Relaxed structures from a DFT study of interstitial Ni in Al2O3 (R-3c)

They can include metastable forms and reference structures, such as a clean host or a free molecule. Learned potentials proposed many of the starting structures, and made any amorphous part.

A periodic cell (Al76NiO114), relaxed in r2SCAN:
191
Lattice="4.7594 10.9914 -4.332 7.1392 -9.6175 -4.332 -11.8986 -1.3739 -4.332" pbc="T T T"
O -0.722 -1.506 -11.95
O 1.657 0.104 -11.934
O -0.925 1.377 -11.935
Al -0.004 -0.011 -11.158
Al -0.002 -2.769 -10.605
Al -2.377 1.37 -10.596
Al 2.384 1.369 -10.595
O -1.474 -0.091 -9.868
O -1.654 -2.876 -9.758
O -4.043 -1.269 -9.754
O 0.751 -1.29 -9.79
O 5.491 -1.262 -9.752
O 3.31 -0.006 -9.759
O 0.729 1.242 -9.787
O -1.658 2.894 -9.798
O 3.108 2.857 -9.753
O -1.651 -5.389 -9.738
O -3.841 -4.124 -9.746
O 0.917 -4.125 -9.746
O 3.113 -2.866 -9.75
O -4.021 1.259 -9.744
O 5.489 1.264 -9.748
O -3.843 4.126 -9.749
O 0.913 4.116 -9.749
O -1.649 5.391 -9.742
Al -4.764 -5.494 -8.904
Al -0.003 -5.497 -8.901
Al -2.403 -1.397 -8.923
Al 2.402 -1.388 -8.912
Al 7.137 -1.364 -8.908
Al -4.757 2.75 -8.907
Al -0.013 2.726 -8.908
Al 4.757 2.749 -8.907
Al -2.379 6.87 -8.907
Al -0.027 -0.077 -8.61
Al -4.758 -8.234 -8.423
Al -2.381 -4.132 -8.42
Al 2.369 -4.126 -8.42
Al -4.769 -0.004 -8.424
Al 4.761 -0.001 -8.425
Al 9.511 -0.002 -8.426
Al -2.38 4.125 -8.431
Al 2.38 4.136 -8.431
Al -4.754 8.231 -8.423
O -1.009 1.421 -7.952
O -0.921 -9.62 -7.582
O -3.108 -8.358 -7.584
O -5.491 -6.752 -7.59
O -0.732 -6.761 -7.577
O -3.304 -5.5 -7.579
O 1.453 -5.499 -7.579
O -5.494 -4.236 -7.582
O -0.732 -4.241 -7.578
O 4.027 -4.233 -7.58
O -3.121 -2.651 -7.585
O 1.651 -2.648 -7.58
O 6.413 -2.633 -7.578
O -5.688 -1.38 -7.585
O -0.933 -1.411 -7.623
O 3.862 -1.39 -7.588
O 8.596 -1.372 -7.581
O 1.721 -0.151 -7.621
O -3.134 -0.138 -7.578
O 6.409 -0.111 -7.585
O -5.491 1.486 -7.584
O 4.04 1.49 -7.586
O 8.778 1.488 -7.598
O 6.219 2.75 -7.579
O -3.327 2.771 -7.582
O 1.469 2.788 -7.586
O -5.494 4.016 -7.578
O -0.731 4.007 -7.554
O 4.034 4.017 -7.587
O 8.784 4.01 -7.591
O -7.869 5.601 -7.584
O -3.104 5.607 -7.58
O 1.646 5.62 -7.581
O -5.676 6.857 -7.586
O -0.924 6.881 -7.585
O -3.108 8.129 -7.581
Al -2.424 1.386 -6.77
Al 2.398 1.407 -6.752
Al -7.141 -6.872 -6.749
Al -2.385 -6.875 -6.74
Al 2.374 -6.869 -6.736
Al -4.77 -2.755 -6.744
Al -0.002 -2.754 -6.743
Al 4.763 -2.753 -6.737
Al 9.519 -2.746 -6.736
Al -7.131 1.379 -6.731
Al 7.14 1.373 -6.744
Al -4.756 5.494 -6.74
Al 0.001 5.541 -6.745
Al 4.76 5.495 -6.741
Al -2.378 9.616 -6.742
Ni 0.014 0.803 -6.566
Al 2.375 -9.614 -6.259
Al -4.762 -5.501 -6.256
Al -0.005 -5.5 -6.255
Al 4.757 -5.499 -6.251
Al -7.136 -1.375 -6.255
Al -2.402 -1.388 -6.262
Al 2.39 -1.374 -6.261
Al 7.135 -1.378 -6.259
Al -4.771 2.761 -6.255
Al 4.772 2.756 -6.256
Al -2.381 6.872 -6.258
Al 2.383 6.873 -6.257
Al 7.139 6.864 -6.259
Al -9.518 2.75 -6.241
Al -0.009 2.906 -6.145
O 3.102 -8.129 -5.419
O 0.919 -6.87 -5.415
O 5.681 -6.867 -5.416
O -1.658 -5.606 -5.415
O 3.105 -5.605 -5.414
O 7.866 -5.604 -5.407
O -8.788 -4.016 -5.416
O -4.035 -4.013 -5.417
O 0.726 -4.019 -5.413
O 5.487 -4.012 -5.418
O -6.223 -2.751 -5.418
O -1.459 -2.751 -5.421
O 3.303 -2.75 -5.416
O -8.781 -1.49 -5.412
O -4.048 -1.494 -5.418
O 0.739 -1.501 -5.393
O 5.489 -1.489 -5.415
O -6.409 0.112 -5.414
O 3.112 0.116 -5.416
O -8.591 1.374 -5.408
O -3.853 1.384 -5.421
O 5.683 1.374 -5.416
O -6.413 2.639 -5.412
O -1.692 2.675 -5.394
O 3.138 2.655 -5.409
O -4.042 4.242 -5.41
O 5.496 4.238 -5.417
O 0.761 4.301 -5.378
O -1.452 5.505 -5.412
O 3.308 5.501 -5.413
O 0.729 6.78 -5.419
O 5.489 6.758 -5.419
O 3.103 8.352 -5.42
O 0.919 9.62 -5.418
O -1.726 0.064 -5.349
O 0.999 1.469 -5.188
Al 4.749 -8.239 -4.579
Al -2.386 -4.117 -4.577
Al 2.38 -4.123 -4.575
Al -9.51 -0.003 -4.575
Al -4.762 0.002 -4.576
Al 4.762 -0.005 -4.58
Al -2.4 4.147 -4.557
Al 4.756 8.234 -4.582
Al 2.414 4.13 -4.549
Al -0.008 -0.04 -4.443
Al 2.376 -6.869 -4.091
Al 0.003 -2.768 -4.091
Al -4.762 -2.74 -4.098
Al 4.756 -2.749 -4.091
Al -7.14 1.374 -4.086
Al -2.394 1.382 -4.088
Al 0.01 5.514 -4.074
Al 4.768 5.499 -4.092
Al 2.411 1.373 -4.039
O 1.65 -5.385 -3.251
O -0.925 -4.126 -3.251
O 3.838 -4.123 -3.251
O -3.11 -2.853 -3.257
O -5.493 -1.262 -3.252
O 4.028 -1.264 -3.251
O 1.652 -2.867 -3.244
O -0.723 -1.285 -3.219
O -3.315 0.005 -3.239
O 1.465 -0.014 -3.198
O -5.493 1.265 -3.249
O -0.746 1.252 -3.217
O 4.045 1.263 -3.237
O -3.117 2.864 -3.238
O 1.676 2.878 -3.208
O -0.915 4.126 -3.248
O 3.851 4.129 -3.242
O 1.66 5.395 -3.237
Al -2.39 -1.373 -2.406
Al 2.388 -1.388 -2.397
Al 0.003 2.75 -2.401
Al 0.005 -0.004 -1.871
O 0.927 -1.385 -1.069
O -1.655 -0.114 -1.076
O 0.732 1.488 -1.072
